Relaxed crystal structures

ZnFeGe2O6 (C2/c), relaxed in r2SCAN+U:
{"group": "C2/c", "cell": {"a": 9.756, "b": 9.132, "c": 5.19, "beta": 101.58}, "sites": [["Zn", "4e", 0, 0.2321, 0.25], ["Fe", "4e", 0, 0.592, 0.25], ["Ge", "8f", 0.1986, 0.0927, 0.7786], ["O", "8f", 0.1143, 0.2405, 0.6119], ["O", "8f", 0.119, 0.4081, 0.1428], ["O", "8f", 0.1412, 0.067, 0.0838]]}

SrFe2(SeO3)4 (P2/m), relaxed in r2SCAN+U:
{"group": "P2/m", "cell": {"a": 7.109, "b": 5.403, "c": 7.184, "beta": 91.5}, "sites": [["Sr", "1a", 0, 0, 0], ["Fe", "1c", 0, 0, 0.5], ["Fe", "1e", 0.5, 0.5, 0], ["Se", "2m", 0.4114, 0, 0.7789], ["Se", "2n", 0.2066, 0.5, 0.3909], ["O", "2m", 0.269, 0, 0.5873], ["O", "2n", 0.3942, 0.5, 0.254], ["O", "4o", 0.0727, 0.2567, 0.3063], ["O", "4o", 0.3173, 0.234, 0.9103]]}

Li3Fe5Cr10O24 (Cm), relaxed in r2SCAN+U:
{"group": "Cm", "cell": {"a": 10.168, "b": 5.89, "c": 14.365, "beta": 90.1}, "sites": [["Li", "2a", 0, 0, 0], ["Li", "2a", 0.3346, 0, 0.3353], ["Li", "2a", 0.6663, 0, 0.6684], ["Fe", "2a", 0.3338, 0, 0.5847], ["Fe", "2a", 0.4967, 0, 0.1235], ["Fe", "2a", 0.6703, 0, 0.2966], ["Fe", "2a", 0.6682, 0, 0.9166], ["Fe", "2a", 1.0032, 0, 0.2501], ["Cr", "2a", 0.1634, 0, 0.7922], ["Cr", "2a", 0.3334, 0, 0.9615], ["Cr", "2a", 0.8306, 0, 0.4593], ["Cr", "2a", 0.9995, 0, 0.6289], ["Cr", "4b", 0.086, 0.255, 0.4593], ["Cr", "4b", 0.2528, 0.2446, 0.1236], ["Cr", "4b", 0.4186, 0.2551, 0.7924], ["O", "2a", 0.0002, 0, 0.8637], ["O", "2a", 0.1554, 0, 0.5408], ["O", "2a", 0.1828, 0, 0.0462], ["O", "2a", 0.3319, 0, 0.1968], ["O", "2a", 0.3336, 0, 0.7183], ["O", "2a", 0.4901, 0, 0.8727], ["O", "2a", 0.5165, 0, 0.3816], ["O", "2a", 0.6671, 0, 0.5314], ["O", "2a", 0.6693, 0, 0.0493], ["O", "2a", 0.8255, 0, 0.2046], ["O", "2a", 0.85, 0, 0.7142], ["O", "2a", 1.002, 0, 0.3844], ["O", "4b", 0.0748, 0.2242, 0.714], ["O", "4b", 0.0908, 0.2632, 0.2059], ["O", "4b", 0.2447, 0.2706, 0.3821], ["O", "4b", 0.2552, 0.234, 0.8724], ["O", "4b", 0.4084, 0.229, 0.0442], ["O", "4b", 0.4236, 0.2655, 0.5411]]}

CaFeGe2O6 (C2/c), relaxed in r2SCAN+U:
{"group": "C2/c", "cell": {"a": 10.187, "b": 9.055, "c": 5.435, "beta": 103.84}, "sites": [["Ca", "4e", 0, 0.3053, 0.25], ["Fe", "4e", 0, 0.9121, 0.25], ["Ge", "8f", 0.286, 0.0985, 0.2291], ["O", "8f", 0.1116, 0.0947, 0.1421], ["O", "8f", 0.3676, 0.2582, 0.3482], ["O", "8f", 0.3573, 0.0329, 0.9774]]}
